Relaxed surfaces of CuZn2GaTe4 (I-42m)

Miller indices refer to the conventional cell with roughly a = 6.1 Å, c = 12.2 Å. A slab's termination, or an adsorbate's site, needn't be the most stable one. Unless it was free, the lattice is the bulk crystal's, which may come from another functional.

A (001) slab with CO added as an adsorbate (1 C, 2 Cu, 2 Ga, 1 O, 8 Te and 4 Zn atoms), relaxed in r2SCAN with the first 9 atoms held:
18
Lattice="6.0738 0 0 0 6.0738 0 0 0 26.3739" pbc="T T F"
Te 4.376 1.288 7.338
Zn 0 3.037 7.269
Te 1.698 4.785 7.338
Cu 3.037 3.037 8.791
Ga 0 0 8.949
Te 1.547 1.596 10.395
Te 4.527 4.478 10.395
Zn 3.037 0 11.89
Zn 0 3.037 11.984
Te 4.624 1.407 13.465
Te 1.523 4.598 13.487
Ga 3.096 2.977 14.924
Cu 0.074 6.071 15.086
Te 1.274 1.871 16.497
Te 4.562 4.519 16.496
Zn 2.355 5.716 16.729
C 1.427 4.738 18.408
O 1.242 4.456 19.485

A (001) slab with CO added as an adsorbate (1 C, 2 Cu, 2 Ga, 1 O, 8 Te and 4 Zn atoms), relaxed in r2SCAN with the first 9 atoms held:
18
Lattice="6.0738 0 0 0 6.0738 0 0 0 26.3739" pbc="T T F"
Te 4.376 1.288 7.338
Zn 0 3.037 7.269
Te 1.698 4.785 7.338
Cu 3.037 3.037 8.791
Ga 0 0 8.949
Te 1.547 1.596 10.395
Te 4.527 4.478 10.395
Zn 3.037 0 11.89
Zn 0 3.037 11.984
Te 4.585 1.439 13.48
Te 1.492 4.632 13.479
Ga 3.037 3.034 14.923
Cu 0.006 6.073 15.084
Te 1.331 1.759 16.534
Te 4.724 4.336 16.535
Zn 3.003 6.063 16.646
O 1.58 4.878 19.432
C 0.969 4.052 19.897

A (001) slab (2 Cu, 2 Ga, 8 Te and 4 Zn atoms), relaxed in r2SCAN with the first 9 atoms held:
16
Lattice="6.0738 0 0 0 6.0738 0 0 0 26.3739" pbc="T T F"
Te 4.376 1.288 7.338
Zn 0 3.037 7.269
Te 1.698 4.785 7.338
Cu 3.037 3.037 8.791
Ga 0 0 8.949
Te 1.547 1.596 10.395
Te 4.527 4.478 10.395
Zn 3.037 0 11.89
Zn 0 3.037 11.984
Te 4.546 1.477 13.48
Te 1.452 4.672 13.476
Ga 2.986 3.082 14.934
Cu 5.95 0.007 15.109
Zn 3.399 0.134 16.394
Te 1.445 1.629 16.524
Te 4.795 4.204 16.548
